Relaxed point defects in PdSi (Pnma)

Each is one defect in a periodic cell, named by the atoms that it adds and removes. Nearby atoms may have rearranged, and its site needn't be the most stable one. Unless it was free, the lattice is the bulk crystal's, which may come from another functional.

Pb in place of one Si atom (PbPd32Si31), relaxed in LDA:
64
Lattice="5.5096 -6.8708 6.0207 -5.5096 -6.8708 6.0207 -5.5096 -6.8708 -6.0207" pbc="T T T"
Si -4.53 -9.45 -2.567
Pb -4.512 -6.01 -2.461
Pd -8.292 -11.197 -1.889
Pd -2.778 -11.151 -1.884
Pd -2.689 -7.869 -1.815
Pd -2.689 -4.151 -1.815
Pd -5.529 -11.154 -1.15
Pd -5.629 -7.926 -1.048
Si -7.228 -12.881 -0.502
Si -1.807 -12.881 -0.491
Si -1.768 -6.01 -0.474
Si -7.339 -9.509 -0.43
Si -1.746 -9.504 -0.412
Si -1.746 -2.516 -0.412
Si -3.713 -11.156 0.451
Si -3.757 -7.748 0.454
Pd -5.427 -12.88 1.131
Pd -0.029 -12.88 1.051
Pd 0.049 -9.445 1.141
Pd 0.024 -6.01 1.145
Pd 0.049 -2.574 1.141
Pd -5.482 -9.511 1.183
Pd -8.116 -12.881 1.758
Pd -2.741 -6.01 1.839
Pd -2.724 -12.881 1.869
Pd -2.726 -9.424 1.881
Si -1.034 -14.641 2.531
Si -1.034 -11.12 2.53
Si -0.973 -7.718 2.544
Si -0.973 -4.302 2.544
Si -6.456 -14.573 2.578
Si -6.456 -11.188 2.578
Si -4.545 -6.01 3.438
Si -4.529 -16.314 3.475
Si -4.511 -12.88 3.477
Si -4.529 -9.447 3.475
Si 0.979 -9.44 3.454
Si 0.985 -6.01 3.464
Pd -2.782 -7.694 4.131
Pd 2.731 -7.739 4.137
Pd -2.794 -14.606 4.162
Pd -2.795 -11.155 4.162
Pd -5.534 -18.031 4.856
Pd -5.503 -14.588 4.896
Pd -5.503 -11.173 4.896
Pd -5.534 -7.73 4.856
Pd -0.02 -7.736 4.871
Pd -0.12 -10.965 4.973
Si -1.775 -12.88 5.565
Si -1.829 -9.381 5.59
Si -3.743 -18.061 6.459
Si -3.718 -14.595 6.495
Si -3.718 -11.166 6.495
Si 1.752 -11.142 6.474
Si -3.743 -7.7 6.459
Si 1.796 -7.734 6.472
Pd 0.021 -12.881 7.14
Pd 0.027 -9.379 7.204
Pd -2.724 -16.336 7.884
Pd -2.718 -12.881 7.895
Pd 2.784 -9.466 7.902
Pd -2.724 -9.426 7.884
Si -0.971 -14.61 8.556
Si -0.971 -11.151 8.556
